Relaxed surfaces of Rb4Nb4SbB7O24 (P1)

Miller indices refer to the conventional cell with roughly a = 7.9 Å, b = 7.6 Å, c = 9.6 Å, alpha = 90.0°, beta = 90.0°, gamma = 90.0°. A slab's termination, or an adsorbate's site, needn't be the most stable one. Unless it was free, the lattice is the bulk crystal's, which may come from another functional.

A (100) slab (14 B, 8 Nb, 48 O, 8 Rb and 2 Sb atoms), relaxed in r2SCAN with the first 40 atoms held:
80
Lattice="7.4569 0 0 0.1041 9.6554 0 0 0 32.4948" pbc="T T F"
O 1.491 4.665 12.643
Sb 7.158 2.648 13.438
O 4.191 8.08 13.53
O 4.398 1.229 13.687
Nb 5.747 9.301 13.674
O 1.897 7.921 13.938
B 4.292 2.554 13.966
O 5.393 3.39 13.969
B 3.16 7.31 13.952
O 6.984 7.801 13.979
O 7.087 0.875 14.237
O 3.084 3.079 14.277
O 3.345 6.021 14.338
B 0.722 7.279 14.336
Nb 2.035 4.602 14.941
O 0.465 3.45 15.028
O 0.777 6.138 15.06
O 5.331 9.239 15.846
Rb 1.998 0.747 16.049
Rb 5.684 5.431 16.205
O 2.546 4.497 16.649
O 7.043 7.848 17.53
Nb 5.678 9.253 17.607
O 6.968 1.049 17.656
O 1.909 7.797 17.846
B 0.683 7.122 17.873
O 4.313 1.144 18.045
B 6.97 2.357 18.013
O 4.23 7.991 18.077
O 0.684 3.033 18.193
O 0.58 5.822 18.238
B 3.124 7.232 18.242
O 5.771 3.05 18.265
B 4.51 2.44 18.388
Nb 1.951 4.421 18.783
O 3.181 6.008 18.817
O 3.498 3.196 18.903
O 6.038 9.184 19.786
Rb 2.232 0.259 19.876
Rb 5.668 5.608 20.051
O 5.068 9.549 8.011
Rb 2.089 0.791 8.339
O 6.997 8.088 9.545
O 6.902 1.315 9.65
Nb 5.597 9.471 9.664
O 1.862 8.012 9.834
B 0.618 7.361 9.89
B 6.885 2.598 10.067
O 0.609 3.318 10.139
O 4.231 1.362 10.206
B 3.079 7.419 10.195
O 0.544 6.061 10.29
O 4.161 8.206 10.268
O 5.705 3.253 10.444
B 4.436 2.664 10.468
O 3.127 6.098 10.528
O 3.359 3.463 10.782
Nb 1.821 4.652 10.904
Rb 5.576 5.936 11.927
O 6.019 9.422 11.897
Rb 2.208 0.388 12.061
O 1.483 4.42 20.502
O 4.388 1.104 21.502
Nb 5.666 9.131 21.521
Sb 7.35 2.298 21.595
O 4.052 8.058 21.608
O 1.736 7.686 21.744
B 4.392 2.433 21.826
O 5.572 3.177 21.779
B 3.03 7.18 21.895
O 6.819 7.595 22.02
O 3.269 3.071 22.214
O 3.321 5.924 22.263
B 0.602 7.06 22.276
O 6.795 0.614 22.465
Nb 2.111 4.449 22.999
O 0.719 5.934 23.006
O 0.55 3.224 23.139
Rb 5.642 5.012 24.053
O 2.737 4.497 24.607
